Relaxed structures from a DFT study of gaseous GaH2(SiMe3); name: dihydrido(trimethylsilyl)gallium

They can include metastable forms and fragments. An ion may have rearranged or come apart. Learned potentials proposed many of the starting structures.

The neutral form of GaH2(SiMe3) (3 C, 1 Ga, 11 H and 1 Si atoms, singlet), relaxed in ωB97X-D3(BJ):
16
pbc="F F F"
Ga -1.185 2.095 0.055
H -2.45 2.372 -0.85
H -0.735 3.312 0.956
C 0.888 -0.298 1.641
Si -0.013 -0.001 0.019
C -1.202 -1.423 -0.297
C 1.251 0.048 -1.376
H 1.602 0.514 1.853
H 0.186 -0.354 2.488
H 1.451 -1.246 1.605
H -1.742 -1.285 -1.247
H -0.656 -2.379 -0.35
H -1.952 -1.508 0.506
H 1.804 -0.905 -1.421
H 0.769 0.203 -2.354
H 1.987 0.855 -1.229

The cation of GaH2(SiMe3) (3 C, 1 Ga, 11 H and 1 Si atoms, charge +1, doublet), relaxed in ωB97X-D3(BJ):
16
pbc="F F F"
Ga -0.691 -2.189 -0.724
H -1.461 -2.844 0.447
H -0.3 -2.336 -2.212
C -1.464 0.974 -0.444
Si 0.134 0.198 0.096
C 1.618 0.574 -0.934
C 0.387 0.019 1.915
H -1.635 0.899 -1.528
H -1.39 2.051 -0.202
H -2.338 0.582 0.1
H 2.472 -0.073 -0.684
H 1.922 1.616 -0.723
H 1.407 0.499 -2.011
H 1.245 -0.627 2.154
H -0.51 -0.365 2.423
H 0.603 1.022 2.327

The anion of GaH2(SiMe3) (3 C, 1 Ga, 11 H and 1 Si atoms, charge -1, doublet), relaxed in ωB97X-D3(BJ):
16
pbc="F F F"
Ga -1.389 2.112 0.277
H -2.377 2.421 -0.959
H -0.547 3.407 0.736
C 0.88 -0.331 1.624
Si -0.102 0.101 0.052
C -1.175 -1.432 -0.294
C 1.215 0.053 -1.331
H 1.585 0.48 1.876
H 0.201 -0.457 2.483
H 1.459 -1.264 1.496
H -1.743 -1.304 -1.231
H -0.559 -2.346 -0.387
H -1.906 -1.586 0.517
H 1.751 -0.915 -1.349
H 0.748 0.207 -2.319
H 1.958 0.855 -1.189

The neutral form of GaH(SiMe3) (3 C, 1 Ga, 10 H and 1 Si atoms, doublet), relaxed in ωB97X-D3(BJ):
15
pbc="F F F"
Ga -2.36 1.166 0.094
H -2.525 2.678 0.59
C -0.287 -1.325 -1.326
Si -0.216 0.041 -0.041
C 1.177 1.226 -0.476
C 0.115 -0.718 1.648
H 0.67 -1.871 -1.366
H -0.487 -0.92 -2.331
H -1.084 -2.047 -1.092
H 2.14 0.689 -0.514
H 1.015 1.695 -1.459
H 1.264 2.031 0.271
H 0.185 0.052 2.432
H -0.679 -1.426 1.935
H 1.069 -1.272 1.633

The cation of GaH(SiMe3) (3 C, 1 Ga, 10 H and 1 Si atoms, charge +1, singlet), relaxed in ωB97X-D3(BJ):
15
pbc="F F F"
Ga -2.018 1.375 0.147
H -3.301 2.255 0.236
C -0.391 -1.227 -1.336
Si -0.004 0.002 0
C 1.334 1.212 -0.438
C 0.158 -0.737 1.695
H 0.486 -1.887 -1.456
H -0.576 -0.747 -2.309
H -1.251 -1.866 -1.084
H 2.283 0.654 -0.521
H 1.157 1.703 -1.407
H 1.473 1.984 0.334
H 0.292 0.027 2.476
H -0.699 -1.373 1.961
H 1.058 -1.376 1.702

The anion of GaH(SiMe3) (3 C, 1 Ga, 10 H and 1 Si atoms, charge -1, singlet), relaxed in ωB97X-D3(BJ):
15
pbc="F F F"
Ga 1.611 1.014 -2.239
H 1.936 2.341 -1.224
C -0.64 -1.627 -0.718
Si 0.204 0.057 -0.379
C -1.255 1.169 0.16
C 1.159 -0.261 1.247
H -1.236 -1.976 0.146
H -1.311 -1.557 -1.592
H 0.113 -2.4 -0.949
H -1.838 0.709 0.98
H -1.945 1.355 -0.682
H -0.883 2.149 0.505
H 1.986 -0.975 1.089
H 0.5 -0.675 2.033
H 1.6 0.678 1.623
